Relaxed structures: Pm-3m LaCd(110) on F-43m CdTe(110)

4 cells of LaCd(110) on 3 of CdTe(110), with [001] along [1-1-2]; the film is strained by +2.4% and +2.4% in the plane and −2.2% along its normal. The learned potential PET-MAD placed the film on the substrate, for up to three pairs of terminations. DFT then relaxed up to 6 Å on each side of the interface, with the rest of the substrate held and the rest of the film rigid, and the same atoms of each slab alone.

The interface (50 Cd, 20 La and 30 Te atoms), relaxed in r2SCAN+rVV10:
100
Lattice="4.6152 6.5269 0 -9.2304 6.5269 0 0 0 48" pbc="T T F"
Te -4.618 5.041 6.919
Te -0.002 5.041 6.919
Te -4.618 11.568 6.919
Cd -2.311 3.733 7.726
Cd 2.304 3.733 7.726
Cd -2.311 10.26 7.726
Cd -4.616 6.459 9.339
Cd -0.001 6.459 9.339
Cd -4.616 12.986 9.339
Te -6.926 8.105 9.468
Te -2.31 8.105 9.468
Te 2.305 8.106 9.468
Cd -2.308 3.264 11.73
Cd 2.308 3.264 11.73
Te -4.615 4.895 11.73
Te 0 4.895 11.73
Cd -2.308 9.79 11.73
Te -4.615 11.422 11.73
Cd 0 0 14.038
Te -2.308 1.632 14.038
Cd -4.615 6.527 14.038
Cd 0 6.527 14.038
Te -6.923 8.159 14.038
Te -2.308 8.159 14.038
Cd -2.308 3.264 16.345
Cd 2.308 3.264 16.345
Te -4.615 4.895 16.345
Te 0 4.895 16.345
Cd -2.308 9.79 16.345
Te -4.615 11.422 16.345
Cd 0 0 18.653
Te -2.308 1.632 18.653
Cd -4.615 6.527 18.653
Cd 0 6.527 18.653
Te -6.923 8.159 18.653
Te -2.308 8.159 18.653
Cd -2.308 3.264 20.96
Cd 2.308 3.263 20.96
Te -4.615 4.895 20.96
Te 0 4.895 20.96
Cd -2.308 9.79 20.96
Te -4.615 11.422 20.96
Cd 0 0 23.268
Te -2.308 1.632 23.268
Cd -4.615 6.527 23.268
Cd 0 6.527 23.268
Te -6.923 8.159 23.268
Te -2.308 8.159 23.268
Te -4.704 4.688 25.343
Cd -2.196 3.418 25.399
Te 0.115 4.994 25.61
Cd -6.864 9.721 25.635
Cd -2.479 9.679 25.638
Te -4.63 11.503 25.662
Te -2.521 7.992 27.924
Te -2.116 2.415 28.076
Cd -4.35 5.191 28.051
Cd 0.296 6.538 28.073
Cd 3.472 5.774 28.17
Te -6.809 8.492 28.275
La 0.254 3.702 29.937
La -1.97 10.216 30.201
La -4.633 7.292 30.393
Cd -3.159 4.154 30.539
Cd -8.137 6.848 30.523
Cd -5.541 10.602 30.496
Cd -1.223 6.764 30.569
La 2.152 7.177 30.676
Cd -0.672 2.243 32.997
Cd 1.313 5.068 33.027
Cd -5.505 5.217 33.087
Cd -3.008 8.642 33.085
La -2.052 5.338 33.225
La 0.401 8.543 33.157
La -6.564 8.557 33.157
La -4.354 11.861 33.169
Cd -3.242 3.75 35.849
La 0.22 3.75 35.849
Cd -7.857 7.014 35.849
La -4.395 7.014 35.849
Cd -0.934 7.014 35.849
La 2.527 7.014 35.849
Cd -5.549 10.277 35.849
La -2.088 10.277 35.849
La -2.088 5.376 38.493
La -6.703 8.639 38.493
La 0.22 8.639 38.493
La -4.395 11.903 38.493
Cd -0.932 2.119 38.601
Cd -5.548 5.383 38.601
Cd 1.375 5.383 38.601
Cd -3.24 8.646 38.601
Cd -3.23 3.741 41.119
Cd -7.845 7.005 41.119
Cd -0.922 7.005 41.119
Cd -5.537 10.268 41.119
La 0.228 3.74 41.188
La -4.387 7.004 41.188
La 2.536 7.004 41.188
La -2.08 10.267 41.188

The strained slab of Pm-3m LaCd(110) alone (20 Cd and 20 La atoms), relaxed in r2SCAN+rVV10:
40
Lattice="4.6152 6.5269 0 -9.2304 6.5269 0 0 0 24" pbc="T T F"
Cd -3.327 3.794 6.629
Cd -7.943 7.058 6.629
Cd -1.02 7.058 6.629
Cd -5.635 10.321 6.629
La 0.135 3.795 6.716
La -4.48 7.059 6.716
La 2.443 7.059 6.716
La -2.172 10.322 6.716
Cd -1.023 2.165 9.293
Cd -5.638 5.429 9.293
La -2.177 5.43 9.27
Cd 1.285 5.429 9.293
La -6.792 8.693 9.27
Cd -3.33 8.692 9.293
La 0.131 8.693 9.27
La -4.484 11.957 9.27
Cd -3.332 3.8 11.998
La 0.129 3.8 11.998
Cd -7.947 7.063 11.998
La -4.486 7.063 11.998
Cd -1.025 7.063 11.998
La 2.437 7.063 11.998
Cd -5.64 10.326 11.998
La -2.178 10.327 11.998
La -2.178 5.425 14.643
La -6.794 8.689 14.643
La 0.129 8.689 14.643
La -4.486 11.952 14.643
Cd -1.023 2.169 14.75
Cd -5.638 5.432 14.75
Cd 1.285 5.432 14.75
Cd -3.331 8.695 14.75
Cd -3.32 3.79 17.268
La 0.138 3.79 17.337
Cd -7.935 7.054 17.268
La -4.478 7.053 17.337
Cd -1.013 7.054 17.268
La 2.445 7.053 17.337
Cd -5.628 10.317 17.268
La -2.17 10.317 17.337
